Relaxed structures from a DFT study of the reaction SiH2* → SiH* + H* (decomposition of an adsorbed fragment; the group's H moves to a surface Ge atom that is bonded to its site) bridging neighbouring atoms of two dimers in one row (Ge and Ge) on otherwise clean Ge(001)-2×1

They can include metastable forms and reference structures, such as a clean host or a free molecule. Learned potentials proposed many of the starting structures, and made any amorphous part.

A slab (Ge112H34Si), relaxed in r2SCAN+rVV10 with the first 64 atoms held:
147
Lattice="16.001 0 0 0 16.001 0 0 0 25" pbc="T T F"
H 2 0.829 6
H 6 0.829 6
H 10.001 0.829 6
H 14.001 0.829 6
H 2 3.171 6
H 6 3.171 6
H 10.001 3.171 6
H 14.001 3.171 6
H 2 4.829 6
H 6 4.829 6
H 10.001 4.829 6
H 14.001 4.829 6
H 2 7.171 6
H 6 7.171 6
H 10.001 7.171 6
H 14.001 7.171 6
H 2 8.83 6
H 6 8.83 6
H 10.001 8.83 6
H 14.001 8.83 6
H 2 11.172 6
H 6 11.172 6
H 10.001 11.172 6
H 14.001 11.172 6
H 2 12.83 6
H 6 12.83 6
H 10.001 12.83 6
H 14.001 12.83 6
H 2 15.172 6
H 6 15.172 6
H 10.001 15.172 6
H 14.001 15.172 6
Ge 2 2 7
Ge 6 2 7
Ge 10.001 2 7
Ge 14.001 2 7
Ge 2 6 7
Ge 6 6 7
Ge 10.001 6 7
Ge 14.001 6 7
Ge 2 10.001 7
Ge 6 10.001 7
Ge 10.001 10.001 7
Ge 14.001 10.001 7
Ge 2 14.001 7
Ge 6 14.001 7
Ge 10.001 14.001 7
Ge 14.001 14.001 7
Ge 0 2 8.414
Ge 4 2 8.414
Ge 8.001 2 8.414
Ge 12.001 2 8.414
Ge 0 6 8.414
Ge 4 6 8.414
Ge 8.001 6 8.414
Ge 12.001 6 8.414
Ge 0 10.001 8.414
Ge 4 10.001 8.414
Ge 8.001 10.001 8.414
Ge 12.001 10.001 8.414
Ge 0 14.001 8.414
Ge 4 14.001 8.414
Ge 8.001 14.001 8.414
Ge 12.001 14.001 8.414
Ge 4.021 -0.001 9.832
Ge 15.941 0.001 9.821
Ge 4.061 4.003 9.828
Ge 7.993 4 9.831
Ge 12.043 4.005 9.841
Ge 15.974 4.002 9.83
Ge 4.002 7.994 9.816
Ge 7.956 8.001 9.817
Ge 12.031 7.991 9.818
Ge 15.94 7.998 9.821
Ge 4.047 12.009 9.81
Ge 7.989 12.001 9.82
Ge 12.062 12.006 9.817
Ge 15.985 12.002 9.823
Ge 7.945 15.999 9.829
Ge 12.01 15.997 9.829
Ge 1.97 0.003 11.146
Ge 2.025 4.002 11.143
Ge 1.967 7.999 11.148
Ge 9.988 7.956 11.135
Ge 2.028 12.005 11.144
Ge 10.033 12.001 11.141
Ge 10.014 4.014 11.191
Ge 9.969 15.982 11.165
Ge 5.983 0.001 11.345
Ge 13.974 0.009 11.324
Ge 6.037 4 11.335
Ge 14.016 4.016 11.345
Ge 5.97 7.985 11.29
Ge 13.987 7.987 11.331
Ge 6.011 12.027 11.295
Ge 14.026 11.995 11.324
Ge 1.999 2.004 12.534
Ge 9.997 1.984 12.545
Ge 1.989 5.998 12.538
Ge 2.022 10.005 12.533
Ge 10.187 9.968 12.454
Ge 1.995 14.003 12.534
Ge 10.022 6.013 12.6
Ge 9.96 13.978 12.554
Ge 5.942 10.002 12.691
Ge 6.004 2.006 12.808
Ge 13.998 2.004 12.794
Ge 5.986 6.015 12.792
Ge 13.953 6.003 12.826
Ge 14.025 9.997 12.779
Ge 5.999 13.996 12.81
Ge 14.014 14.004 12.77
Ge 8.14 10.037 13.771
Ge 0.086 1.878 14.128
Ge 8.099 1.883 14.144
Ge 3.908 2.134 14.132
Ge 11.914 2.151 14.143
Ge 3.904 5.869 14.13
Ge 0.068 6.136 14.125
Ge 11.963 9.845 14.125
Ge 0.105 9.874 14.118
Ge 3.931 10.132 14.139
Ge 3.905 13.876 14.129
Ge 11.915 13.966 14.085
Ge 0.085 14.132 14.134
Ge 8.052 6.094 14.192
Ge 11.876 6.052 14.193
Ge 8.088 14.113 14.17
Ge 3.006 0.005 14.917
Ge 10.973 0.046 14.948
Ge 0.977 4.012 14.918
Ge 3.019 8.001 14.914
Ge 0.992 12.002 14.917
Ge 9.063 3.996 14.963
Ge 8.795 11.961 15.247
Ge 9.028 8.135 15.265
Ge 11.29 11.912 15.276
Ge 0.618 0.007 15.742
Ge 3.37 4.002 15.748
Ge 11.435 4.063 15.704
Ge 0.629 8.005 15.736
Ge 3.389 12.008 15.748
Ge 8.592 0.005 15.769
Ge 11.531 8.002 15.758
H 6.424 9.991 16.235
Si 7.927 9.995 16.338
H 11.744 11.973 16.745
